Relaxed structures: P63/mmc Zr(0001) on Pm-3m Ca3SnO(110)

11 cells of Zr(0001) on 3 of Ca3SnO(110), with [5-4-10] along [1-11]; the film is strained by +2.4% and −4.0% in the plane and +0.2% along its normal. The learned potential PET-MAD placed the film on the substrate, for up to three pairs of terminations. DFT then relaxed up to 6 Å on each side of the interface, with the rest of the substrate held and the rest of the film rigid, and the same atoms of each slab alone.

The interface (Ca63O21Sn21Zr55), relaxed in r2SCAN+rVV10:
160
Lattice="4.8088 6.8006 0 -9.6175 6.8006 0 0 0 50.4" pbc="T T F"
Ca -7.22 5.445 7.411
Ca -2.411 5.445 7.411
Ca 2.397 5.445 7.411
Ca -0.003 3.309 8.721
Ca -4.812 10.11 8.721
Ca -0.003 10.11 8.721
O -2.411 3.603 8.765
O 2.398 3.603 8.765
Sn -4.813 6.731 8.817
Sn -0.004 6.731 8.817
O -2.411 10.403 8.765
Sn -4.813 13.532 8.817
Ca -7.214 8.42 10.253
Ca -2.405 8.42 10.253
Ca 2.404 8.42 10.253
Ca -2.405 5.021 10.595
Ca 2.404 5.021 10.595
Ca -2.405 11.822 10.595
Ca -0.001 0.031 12.158
Sn -0.003 3.364 12.175
O -7.216 6.799 12.188
Ca -4.81 6.832 12.158
O -2.407 6.799 12.188
Ca -0.001 6.832 12.158
O 2.401 6.799 12.188
Sn -4.811 10.164 12.175
Sn -0.003 10.164 12.175
Ca -2.404 1.7 13.847
Ca -7.213 5.1 13.847
Ca -2.404 5.101 13.847
Ca 2.404 5.1 13.847
Ca -7.213 8.501 13.847
Ca -2.404 8.501 13.847
Sn 0 0 15.547
Ca -4.809 3.4 15.547
O -2.404 3.4 15.547
Ca 0 3.4 15.547
O 2.404 3.4 15.547
Sn -4.809 6.801 15.547
Sn 0 6.801 15.547
Ca -4.809 10.201 15.547
O -2.404 10.201 15.547
Ca -2.404 1.7 17.247
Ca -7.213 5.1 17.247
Ca -2.404 5.101 17.247
Ca 2.404 5.1 17.247
Ca -7.213 8.501 17.247
Ca -2.404 8.501 17.247
Ca 0 0 18.947
Sn -4.809 3.4 18.947
Sn 0 3.4 18.947
O -7.213 6.801 18.947
Ca -4.809 6.801 18.947
O -2.404 6.801 18.947
Ca 0 6.801 18.947
O 2.404 6.801 18.947
Sn -4.809 10.201 18.947
Ca -2.404 1.7 20.647
Ca -7.213 5.101 20.647
Ca -2.404 5.101 20.647
Ca 2.404 5.1 20.647
Ca -7.213 8.501 20.647
Ca -2.404 8.501 20.647
Sn 0 0 22.347
Ca -4.809 3.4 22.347
O -2.404 3.4 22.347
Ca 0 3.4 22.347
O 2.404 3.4 22.347
Sn -4.809 6.801 22.347
Sn 0 6.801 22.347
Ca -4.809 10.201 22.347
O -2.404 10.201 22.347
Ca -2.404 1.7 24.048
Ca -7.213 5.1 24.048
Ca -2.404 5.101 24.048
Ca 2.404 5.1 24.048
Ca -7.213 8.501 24.048
Ca -2.404 8.501 24.048
Sn -0.006 3.383 25.719
O -7.183 6.804 25.742
Ca -4.807 6.835 25.711
O 2.383 6.803 25.72
Sn -4.806 10.165 25.73
Sn -0.012 10.193 25.748
Ca 0 0.049 25.77
O -2.431 6.796 25.766
Ca -0.017 6.849 25.761
Ca 2.376 4.995 27.246
Ca -2.384 4.952 27.287
Ca -2.394 11.801 27.287
Ca 2.378 8.443 27.622
Ca -7.199 8.459 27.623
Ca -2.442 8.439 27.652
O -2.477 3.474 28.943
O 2.411 3.547 28.932
O -2.423 10.325 28.939
Sn -9.594 6.819 29.091
Ca -4.835 10.134 29.197
Sn -0.081 6.764 29.263
Ca 0.052 3.194 29.372
Ca -0.059 10.001 29.417
Sn -4.892 6.97 29.705
Ca 2.479 5.317 30.365
Ca -2.438 5.082 30.461
Ca -2.596 11.966 30.482
Zr -3.026 7.933 32.336
Zr 0.018 6.802 32.415
Zr -9.073 7.512 32.45
Zr -6.233 8.84 32.421
Zr -2.254 1.784 32.635
Zr -5.299 5.964 32.657
Zr 0.399 3.734 32.938
Zr -0.481 9.835 33
Zr -3.775 10.626 33.134
Zr 3.071 5.427 33.244
Zr -2.557 4.851 33.361
Zr -7.459 6.113 35.001
Zr -4.719 7.883 35.11
Zr -7.761 9.112 35.21
Zr -1.685 6.81 35.309
Zr 4.027 7.32 35.331
Zr 0.973 8.472 35.262
Zr 1.106 5.437 35.393
Zr -1.262 3.421 35.474
Zr -4.551 4.792 35.51
Zr -2.252 9.74 35.492
Zr -5.258 10.916 35.571
Zr -2.209 1.774 37.943
Zr 0.414 3.629 37.943
Zr -2.646 4.865 37.943
Zr 3.037 5.484 37.943
Zr -5.707 6.102 37.943
Zr -0.023 6.72 37.943
Zr -8.767 7.338 37.943
Zr -3.084 7.957 37.943
Zr -6.144 9.193 37.943
Zr -0.461 9.811 37.943
Zr -3.521 11.048 37.943
Zr -1.373 3.475 40.557
Zr -4.433 4.711 40.557
Zr 1.25 5.329 40.557
Zr -7.493 5.948 40.557
Zr -1.81 6.566 40.557
Zr 3.873 7.184 40.557
Zr -4.87 7.802 40.557
Zr 0.813 8.42 40.557
Zr -7.93 9.039 40.557
Zr -2.247 9.657 40.557
Zr -5.307 10.893 40.557
Zr -2.185 1.756 42.987
Zr 0.438 3.611 42.987
Zr -2.622 4.847 42.987
Zr 3.061 5.465 42.987
Zr -5.682 6.084 42.987
Zr 0.001 6.702 42.987
Zr -8.742 7.32 42.987
Zr -3.059 7.938 42.987
Zr -6.119 9.175 42.987
Zr -0.436 9.793 42.987
Zr -3.496 11.03 42.987

The strained slab of P63/mmc Zr(0001) alone (Zr55), relaxed in r2SCAN+rVV10:
55
Lattice="4.8088 6.8006 0 -9.6175 6.8006 0 0 0 24" pbc="T T F"
Zr -2.223 2.039 6.954
Zr 0.392 3.882 6.955
Zr -2.64 5.117 6.953
Zr 3.03 5.729 6.952
Zr -5.728 6.363 6.954
Zr -0.032 6.984 6.955
Zr -8.764 7.584 6.952
Zr -3.095 8.205 6.953
Zr -6.144 9.453 6.953
Zr -0.466 10.055 6.953
Zr -3.531 11.312 6.956
Zr 1.714 2.49 9.369
Zr -1.347 3.727 9.377
Zr -4.407 4.963 9.366
Zr 1.275 5.581 9.37
Zr -7.466 6.2 9.377
Zr -1.782 6.819 9.372
Zr 3.9 7.435 9.367
Zr -4.844 8.054 9.372
Zr 0.841 8.673 9.374
Zr -2.221 9.907 9.37
Zr -5.281 11.146 9.373
Zr -2.222 1.997 12.002
Zr 0.401 3.852 12.002
Zr -2.659 5.088 12.002
Zr 3.024 5.707 12.002
Zr -5.719 6.325 12.002
Zr -0.036 6.943 12.002
Zr -8.779 7.561 12.002
Zr -3.096 8.18 12.002
Zr -6.156 9.416 12.002
Zr -0.473 10.034 12.002
Zr -3.534 11.271 12.002
Zr 1.674 2.461 14.616
Zr -1.386 3.698 14.616
Zr -4.446 4.934 14.616
Zr 1.237 5.552 14.616
Zr -7.506 6.171 14.616
Zr -1.823 6.789 14.616
Zr 3.86 7.407 14.616
Zr -4.883 8.025 14.616
Zr 0.8 8.644 14.616
Zr -2.26 9.88 14.616
Zr -5.32 11.117 14.616
Zr -2.198 1.979 17.045
Zr 0.425 3.834 17.045
Zr -2.635 5.07 17.045
Zr 3.048 5.688 17.045
Zr -5.695 6.307 17.045
Zr -0.012 6.925 17.045
Zr -8.755 7.543 17.045
Zr -3.072 8.161 17.045
Zr -6.132 9.398 17.045
Zr -0.449 10.016 17.045
Zr -3.509 11.253 17.045
